Relaxed structures from a DFT study of the etch step O2(g) → 2 O (each on 3 Ru) (O2 breaking its O-O bond) on bare Ru(0001)

They can include metastable forms and reference structures, such as a clean host or a free molecule. Learned potentials proposed many of the starting structures, and made any amorphous part.

A slab (O2Ru64), relaxed in r2SCAN+rVV10 with the first 32 atoms held:
66
Lattice="10.788 0 0 -5.394 9.3427 0 0 0 25" pbc="T T F"
Ru 0 1.557 6
Ru 2.697 1.557 6
Ru 5.394 1.557 6
Ru 8.091 1.557 6
Ru -1.348 3.893 6
Ru 1.349 3.893 6
Ru 4.046 3.893 6
Ru 6.743 3.893 6
Ru -2.697 6.229 6
Ru 0 6.229 6
Ru 2.697 6.229 6
Ru 5.394 6.229 6
Ru -4.045 8.564 6
Ru -1.348 8.564 6
Ru 1.349 8.564 6
Ru 4.046 8.564 6
Ru 1.349 0.779 8.126
Ru 4.045 0.779 8.126
Ru 6.743 0.779 8.126
Ru 9.44 0.779 8.126
Ru 0 3.114 8.126
Ru 2.697 3.114 8.126
Ru 5.394 3.114 8.126
Ru 8.091 3.114 8.126
Ru -1.348 5.45 8.126
Ru 1.349 5.45 8.126
Ru 4.046 5.45 8.126
Ru 6.743 5.45 8.126
Ru -2.697 7.786 8.126
Ru 0 7.786 8.126
Ru 2.697 7.786 8.126
Ru 5.394 7.786 8.126
Ru -0.001 1.562 10.229
Ru -0.002 6.231 10.249
Ru 2.695 1.549 10.253
Ru 5.392 1.554 10.257
Ru 8.089 1.551 10.253
Ru -1.345 3.895 10.25
Ru 1.341 3.893 10.25
Ru 4.05 3.894 10.257
Ru 6.734 3.894 10.257
Ru -2.701 6.227 10.251
Ru 2.696 6.228 10.251
Ru 5.391 6.221 10.255
Ru -4.04 8.569 10.26
Ru -1.351 8.565 10.252
Ru 1.347 8.564 10.252
Ru 4.035 8.569 10.261
Ru 4.029 0.772 12.301
Ru 6.753 0.775 12.302
Ru 2.727 3.136 12.294
Ru 5.392 3.099 12.306
Ru 8.056 3.136 12.295
Ru 4.038 5.445 12.301
Ru 6.742 5.445 12.301
Ru -1.357 5.467 12.296
Ru 1.35 5.465 12.296
Ru 5.391 7.74 12.29
Ru -2.691 7.777 12.302
Ru -0.004 7.791 12.304
Ru 2.684 7.776 12.304
Ru 1.336 0.749 12.357
Ru 9.444 0.748 12.355
Ru -0.002 3.145 12.357
O -0.005 0.987 13.944
O -0.01 2.436 14.171

A slab (O2Ru64), relaxed in r2SCAN+rVV10 with the first 32 atoms held:
66
Lattice="10.788 0 0 -5.394 9.3427 0 0 0 25" pbc="T T F"
Ru 0 1.557 6
Ru 2.697 1.557 6
Ru 5.394 1.557 6
Ru 8.091 1.557 6
Ru -1.348 3.893 6
Ru 1.349 3.893 6
Ru 4.046 3.893 6
Ru 6.743 3.893 6
Ru -2.697 6.229 6
Ru 0 6.229 6
Ru 2.697 6.229 6
Ru 5.394 6.229 6
Ru -4.045 8.564 6
Ru -1.348 8.564 6
Ru 1.349 8.564 6
Ru 4.046 8.564 6
Ru 1.349 0.779 8.126
Ru 4.045 0.779 8.126
Ru 6.743 0.779 8.126
Ru 9.44 0.779 8.126
Ru 0 3.114 8.126
Ru 2.697 3.114 8.126
Ru 5.394 3.114 8.126
Ru 8.091 3.114 8.126
Ru -1.348 5.45 8.126
Ru 1.349 5.45 8.126
Ru 4.046 5.45 8.126
Ru 6.743 5.45 8.126
Ru -2.697 7.786 8.126
Ru 0 7.786 8.126
Ru 2.697 7.786 8.126
Ru 5.394 7.786 8.126
Ru 2.695 1.555 10.247
Ru -2.698 6.211 10.235
Ru -4.048 8.562 10.244
Ru -1.35 8.561 10.244
Ru -0.01 1.559 10.251
Ru 5.401 1.559 10.251
Ru 8.089 1.554 10.255
Ru -1.345 3.893 10.256
Ru 1.344 3.889 10.257
Ru 4.046 3.888 10.257
Ru 6.734 3.893 10.256
Ru -0.005 6.23 10.255
Ru 2.695 6.23 10.25
Ru 5.395 6.231 10.254
Ru 1.344 8.566 10.261
Ru 4.046 8.566 10.262
Ru 1.389 0.792 12.348
Ru 3.999 0.791 12.349
Ru 6.743 0.784 12.299
Ru 9.432 0.784 12.299
Ru -0.009 3.127 12.303
Ru 5.4 3.126 12.304
Ru 8.088 3.114 12.301
Ru 2.693 3.161 12.3
Ru -1.345 5.43 12.296
Ru 6.735 5.43 12.296
Ru 1.349 5.456 12.303
Ru 4.041 5.458 12.302
Ru -2.699 7.792 12.342
Ru 0.028 7.78 12.302
Ru 2.694 7.781 12.306
Ru 5.36 7.78 12.302
O 2.697 0.491 13.99
O -2.699 8.385 14.201

A slab (O2Ru64), relaxed in r2SCAN+rVV10 with the first 32 atoms held:
66
Lattice="10.788 0 0 -5.394 9.3427 0 0 0 25" pbc="T T F"
Ru 0 1.557 6
Ru 2.697 1.557 6
Ru 5.394 1.557 6
Ru 8.091 1.557 6
Ru -1.348 3.893 6
Ru 1.349 3.893 6
Ru 4.046 3.893 6
Ru 6.743 3.893 6
Ru -2.697 6.229 6
Ru 0 6.229 6
Ru 2.697 6.229 6
Ru 5.394 6.229 6
Ru -4.045 8.564 6
Ru -1.348 8.564 6
Ru 1.349 8.564 6
Ru 4.046 8.564 6
Ru 1.349 0.779 8.126
Ru 4.045 0.779 8.126
Ru 6.743 0.779 8.126
Ru 9.44 0.779 8.126
Ru 0 3.114 8.126
Ru 2.697 3.114 8.126
Ru 5.394 3.114 8.126
Ru 8.091 3.114 8.126
Ru -1.348 5.45 8.126
Ru 1.349 5.45 8.126
Ru 4.046 5.45 8.126
Ru 6.743 5.45 8.126
Ru -2.697 7.786 8.126
Ru 0 7.786 8.126
Ru 2.697 7.786 8.126
Ru 5.394 7.786 8.126
Ru 0 1.557 10.228
Ru 2.692 1.551 10.249
Ru -1.35 8.565 10.249
Ru 5.39 1.561 10.251
Ru 8.087 1.55 10.261
Ru -1.344 3.899 10.261
Ru 1.34 3.897 10.252
Ru 4.047 3.9 10.256
Ru 6.734 3.898 10.255
Ru -2.703 6.229 10.251
Ru -0.003 6.229 10.253
Ru 2.689 6.233 10.258
Ru 5.387 6.223 10.257
Ru -4.044 8.572 10.252
Ru 1.346 8.566 10.252
Ru 4.036 8.57 10.252
Ru 4.054 0.779 12.297
Ru 6.725 0.776 12.302
Ru 2.727 3.134 12.292
Ru 5.381 3.115 12.301
Ru 8.048 3.139 12.291
Ru 1.333 5.443 12.302
Ru -1.357 5.466 12.303
Ru 4.028 5.456 12.306
Ru 6.735 5.459 12.301
Ru 5.393 7.749 12.294
Ru -2.69 7.773 12.297
Ru -0.001 7.785 12.305
Ru 2.693 7.8 12.301
Ru 1.369 0.767 12.362
Ru 9.407 0.802 12.356
Ru -0.032 3.122 12.356
O -0.506 1.846 13.943
O 0.733 1.089 14.173
